Relaxed surfaces of MoO3 (R3c)

Miller indices refer to the conventional cell with roughly a = 5.3 Å, c = 13.3 Å. A slab's termination, or an adsorbate's site, needn't be the most stable one. Unless it was free, the lattice is the bulk crystal's, which may come from another functional.

A (11-23) slab (10 Mo and 30 O atoms), relaxed in r2SCAN+U with the first 16 atoms held:
40
Lattice="5.4148 0 0 2.5556 8.7463 0 0 0 25.926" pbc="T T F"
O 5.632 2.653 11.025
O 6.726 6.391 11.022
O 4.018 6.739 11.188
Mo 5.829 7.79 11.593
O 4.541 0.257 11.664
O 1.834 0.599 11.827
O 2.924 4.338 11.83
Mo 0.566 1.417 12.727
O 4.17 2.392 13.291
O 5.632 7.4 13.294
O 1.463 2.739 13.457
Mo 3.274 3.79 13.861
O 4.541 5.004 13.933
O 0.369 0.338 14.099
O 1.834 5.345 14.096
Mo 5.981 6.163 14.996
O 2.993 0.171 6.838
Mo 2.806 0.868 8.351
O 1.154 1.671 8.434
O 4.072 2.122 8.598
O 2.639 6.405 8.904
O 1.738 4.039 9.306
Mo 5.671 3.155 9.386
O 4.52 4.566 9.434
O 5.483 8.362 9.605
Mo 3.087 5.544 10.306
O 3.05 3.424 15.593
O 4.22 7.022 15.625
O 6.881 7.468 15.747
O 2.108 0.934 16.055
Mo 3.287 8.468 16.103
O 4.835 1.423 16.317
O 5.887 5.004 16.454
Mo 3.357 1.846 17.179
O 3.089 8.231 17.751
O 1.652 2.817 17.987
Mo 5.842 4.066 18.048
O 4.202 3.35 18.217
O 3.343 0.735 18.425
O 6.146 5.088 19.34

A (11-20) slab (8 Mo and 24 O atoms), relaxed in r2SCAN+U:
32
Lattice="5.4148 0 0 0.3036 7.5435 0 0 0 25.4865" pbc="T T F"
O 0.819 0.052 7.152
O 1.514 3.619 7.658
O 5.492 5.682 8.668
Mo 0.38 0.116 8.768
O 5.343 1.886 8.908
Mo 0.433 3.908 8.911
O 2.146 7.474 9.705
O 3.929 3.884 9.793
O 1.345 3.918 10.4
O 4.719 7.444 10.393
O 2.822 1.921 11.273
Mo 3.2 3.955 11.388
Mo 3.072 0.185 11.469
O 2.977 5.699 11.593
O 1.18 0.148 12.464
O 4.561 3.675 12.456
O 3.888 0.148 13.023
O 1.854 3.675 13.031
O 0.27 5.699 13.894
Mo 0.364 0.185 14.017
Mo 0.492 3.955 14.099
O 0.115 1.921 14.214
O 4.052 3.918 15.087
O 2.012 7.444 15.094
O 1.222 3.884 15.694
O 4.853 7.474 15.781
O 2.635 1.886 16.579
Mo 3.14 3.908 16.575
Mo 3.087 0.116 16.718
O 2.785 5.682 16.818
O 4.221 3.619 17.828
O 3.527 0.052 18.334

A (11-23) slab (10 Mo and 30 O atoms), relaxed in r2SCAN+U with the first 16 atoms held:
40
Lattice="5.4148 0 0 2.5556 8.7463 0 0 0 27.3896" pbc="T T F"
Mo 5.829 7.79 11.593
O 4.541 0.257 11.664
O 1.834 0.599 11.827
O 2.924 4.338 11.83
Mo 0.566 1.417 12.727
O 4.17 2.392 13.291
O 5.632 7.4 13.294
O 1.463 2.739 13.457
Mo 3.274 3.79 13.861
O 4.541 5.004 13.933
O 0.369 0.338 14.099
O 1.834 5.345 14.096
Mo 5.981 6.163 14.996
O 3.076 3.4 15.562
O 4.17 7.138 15.56
O 6.877 7.485 15.726
O 3.016 0.31 6.739
Mo 2.966 1.016 8.266
O 1.449 2.022 8.416
O 4.336 2.207 8.433
Mo 5.7 3.323 9.325
O 1.709 4.49 9.253
O 4.39 4.641 9.369
O 5.589 8.498 9.481
Mo 2.997 5.39 10.499
O 5.693 2.759 10.919
O 6.883 6.45 10.91
O 4.136 6.7 10.962
O 5.807 5.053 16.276
O 1.961 0.956 16.407
Mo 3.206 8.416 16.374
O 4.683 1.208 16.509
Mo 3.316 1.902 17.479
O 1.757 3.058 17.957
O 3.139 7.917 17.96
O 4.269 3.432 18.106
O 6.149 5.765 18.71
O 3.326 0.92 18.818
Mo 5.895 4.055 18.756
O 5.933 3.68 20.411

A (02-21) slab (10 Mo and 30 O atoms), relaxed in r2SCAN+U with the first 16 atoms held:
40
Lattice="5.2608 0 0 -2.6304 9.0931 0 0 0 27.2617" pbc="T T F"
Mo 0 2.016 11.602
O 3.756 0.515 11.782
O 3.012 5.006 12.111
O 1.123 0.404 12.434
Mo 0 8.645 12.725
O 1.505 7.144 12.905
O -0.382 2.542 13.234
O -1.123 7.034 13.557
Mo 2.63 6.182 13.848
O 1.126 4.681 14.028
O 3.012 0.079 14.357
O 3.753 4.57 14.68
Mo 0 3.718 14.971
O 1.505 2.217 15.151
O 2.249 6.708 15.48
O 4.138 2.107 15.803
O 0.585 0.441 7.076
O -0.533 7.127 8.029
O 3.469 1.109 8.23
Mo 4.933 0.302 8.483
O 1.927 7.591 9.028
Mo 0.354 6.681 9.381
O 1.429 5.028 9.597
O -1.145 5.231 9.666
O 0.496 1.074 9.93
Mo 2.876 4.369 10.527
O 3.84 2.791 10.616
O -0.263 7.498 10.794
O 1.304 3.125 11.317
Mo 2.589 1.336 16.299
O -1.534 8.988 16.379
O 0.401 4.341 16.647
O 1.034 8.847 17.028
Mo 2.624 8.153 17.5
O -1.182 6.629 17.626
O 2.236 2.084 17.757
Mo 0.137 5.563 18.08
O 1.609 6.503 18.329
O -2.291 8.877 18.961
O -0.244 4.756 19.496

A (10-14) slab (16 Mo and 48 O atoms), relaxed in r2SCAN+U with the first 24 atoms held:
64
Lattice="9.2018 0 0 3.1863 8.6325 0 0 0 25.4008" pbc="T T F"
Mo 0.155 0.108 11.28
Mo 3.252 2.266 11.28
Mo 6.349 4.424 11.28
Mo 9.446 6.582 11.28
O 1.762 0.763 11.546
O 4.423 3.547 11.546
O 7.956 5.079 11.546
O 10.617 7.863 11.546
O 6.785 2.894 12.7
O 1.968 3.205 12.7
O 3.777 7.21 12.7
O 8.162 7.521 12.7
O 8.727 1.038 13.093
O 3.906 1.354 13.093
O 5.719 5.354 13.093
O 10.1 5.67 13.093
Mo 4.666 0.046 13.985
Mo 7.763 2.204 13.985
Mo 1.659 4.362 13.985
Mo 4.756 6.52 13.985
O 6.274 0.7 14.251
O 8.934 3.485 14.251
O 3.266 5.017 14.251
O 5.927 7.801 14.251
O 6.144 5.101 7.112
O 4.333 7.05 7.102
O 8.979 0.748 7.62
O 7.753 3.066 7.74
O 10.402 3.736 7.695
O 3.687 1.531 7.752
O 10.722 6.394 7.81
Mo 5.216 6.054 8.123
O 6.222 0.551 8.219
O 6.65 7.534 8.34
Mo 7.83 1.58 8.495
Mo 4.442 0.337 8.638
O 3.773 4.843 8.57
Mo 1.927 4.96 8.593
O 2.327 2.887 10.007
O 8.56 7.258 9.994
O 6.571 3.159 10.137
O 3.61 7.601 10.051
O 5.704 5.705 10.219
O 8.61 1.461 10.288
O 4.264 0.996 10.371
O 10.432 5.341 10.386
O 6.328 3.055 15.321
O 3.325 7.374 15.312
O 1.998 2.85 15.409
O 8.189 7.165 15.404
O 4.19 1.03 15.871
O 8.288 1.379 15.871
O 10.386 5.35 15.871
O 5.284 5.7 15.863
Mo 2.773 1.793 16.594
Mo 6.123 4.288 16.551
Mo 8.966 6.111 16.592
Mo 12.318 8.6 16.55
O 1.627 0.426 17.142
O 7.822 4.743 17.142
O 5.329 3.697 17.902
O 11.529 7.998 17.9
O 3.101 2.638 18.003
O 9.29 6.961 17.998
